Relaxed structures from a DFT study of one Xe atom in hydrogenated amorphous silicon carbonitride (SiCN:H) with 21% H (modelled as Si46N32C26H28)

They can include metastable forms, forms that only their symmetry keeps from distorting, and reference structures, such as a clean host or a free molecule. Many lattices were held, and may come from another functional. Learned potentials proposed many of the starting structures, and made any amorphous part.

A cell of the film with one added Xe (26 C, 28 H, 32 N, 46 Si and 1 Xe atoms), relaxed in r2SCAN+rVV10:
133
Lattice="11.3335 0.0023 -0.0803 0.0021 11.3326 0.0532 -0.0801 0.0533 11.3846" pbc="T T T"
C 6.92 3.23 0.132
N 0.3 1.192 0.222
H 10.229 8.231 0.398
H 0.637 4.718 0.467
Si 2.466 4.603 0.588
H 6.816 4.173 0.683
H 2.67 10.92 0.837
Si 10.53 4.025 0.862
H 8.554 5.606 1.014
C 2.506 2.871 1.072
N 7.032 0.051 1.277
N 4.878 1.459 1.333
N 9.148 1.584 1.37
Si 6.5 1.814 1.421
C 10.159 10.537 1.492
Si 10.831 1.117 1.668
H 1.554 2.951 1.694
C 9.165 5.011 1.704
Si 8.594 0.04 1.943
N 11.187 3.015 2.012
H 10.533 9.792 2.211
Si 3.709 2.216 2.318
C 2.529 5.483 2.252
H 3.414 6.138 2.32
H 9.659 5.736 2.38
H 1.668 6.159 2.371
H 6.497 8.273 2.401
N 7.013 2.611 2.828
H 1.948 0.659 2.864
N 2.957 0.798 2.925
H 6.066 5.327 2.942
Si 8.08 4.08 3.034
H 8.178 8.324 2.97
C 7.128 8.35 3.298
H 2.288 8.544 3.337
C 11.175 0.919 3.625
N 4.191 3.381 3.616
Si 10.903 2.814 3.663
C 6.74 5.14 3.806
C 8.238 11.275 3.789
Si 2.706 4.381 3.88
N 4.898 9.988 3.954
Si 7.83 1.782 4.147
Si 6.716 10.01 4.118
C 9.134 3.168 4.284
N 2.466 8.481 4.34
Si 3.74 11.318 4.272
C 1.302 3.283 4.537
Si 6.855 6.948 4.528
Si 10.081 11 4.509
Si 5.67 3.689 4.667
H 4.625 0.992 4.844
H 2.385 6.466 4.799
Si 4.166 8.652 4.863
N 10.81 9.382 4.883
Si 1.179 1.357 5.014
N 2.894 5.616 5.084
N 5.177 7.214 5.106
N 6.698 2.254 5.422
C 2.231 11.147 5.411
Si 1.293 9.261 5.469
N 8.244 7.266 5.615
N 6.895 10.072 5.844
N 10.478 4.736 5.941
Si 9.793 8.201 5.858
N 9.649 0.166 6.032
Si 8.992 3.915 6.018
H 10.848 7.209 6.004
Si 4.25 6.013 6.06
Si 0.628 3.823 6.2
N 5.11 4.532 6.153
H 10.574 5.558 6.526
C 4.047 9.25 6.564
C 0.438 2 6.653
H 3.317 3.033 6.717
Si 8.338 10.555 6.655
N 7.719 4.872 6.848
N 1.492 8.487 6.976
Si 5.64 10.018 7.037
Si 3.045 10.785 7.027
Si 10.157 1.43 7.077
Si 7.34 1.887 7.069
N 8.92 2.584 7.088
Si 8.298 6.437 7.182
H 1.534 5.805 7.372
C 9.119 9.082 7.439
Si 6.169 4.339 7.501
H 9.721 6.44 7.49
N 7.666 0.289 7.726
C 3.171 2.679 7.742
C 1.225 4.799 7.662
N 3.827 6.628 7.72
Si 3.028 8.233 7.673
C 4.605 11.346 7.906
Si 1.627 1.662 8.024
H 10.067 9.364 7.971
C 6.215 2.674 8.163
H 0.265 4.908 8.175
Si 4.621 1.758 8.342
C 1.731 11.146 8.326
N 6.194 9.247 8.51
N 7.677 7.002 8.685
C 10.279 0.818 8.843
Si 7.807 8.7 8.835
Si 2.264 3.92 8.889
Si 0.079 10.772 8.857
N 5.575 4.881 9.098
H 6.934 6.482 9.148
Si 8.622 0.164 9.166
Si 4.321 6.039 9.313
N 3.299 9.051 9.346
Si 4.844 9.984 9.293
H 7.09 1.655 9.561
C 1.268 2.543 9.627
Si 5.863 3.288 9.905
Xe 10.812 6.596 9.887
Si 2.111 10.199 9.938
H 2.113 6.002 10.041
N 4.583 2.075 10.086
Si 10.945 2.076 10.134
C 2.852 5.194 10.214
H 4.818 7.143 10.163
N 0.308 9.829 10.248
C 8.456 9.854 10.217
C 7.742 1.179 10.282
N 5.397 10.712 10.735
N 9.873 3.306 10.773
Si 7.062 10.958 11.077
C 2.738 0.066 11.162
Si 4.427 0.753 11.195
Si 1.818 1.683 11.203
Si 8.471 2.439 11.332
Si 10.131 9.659 11.263
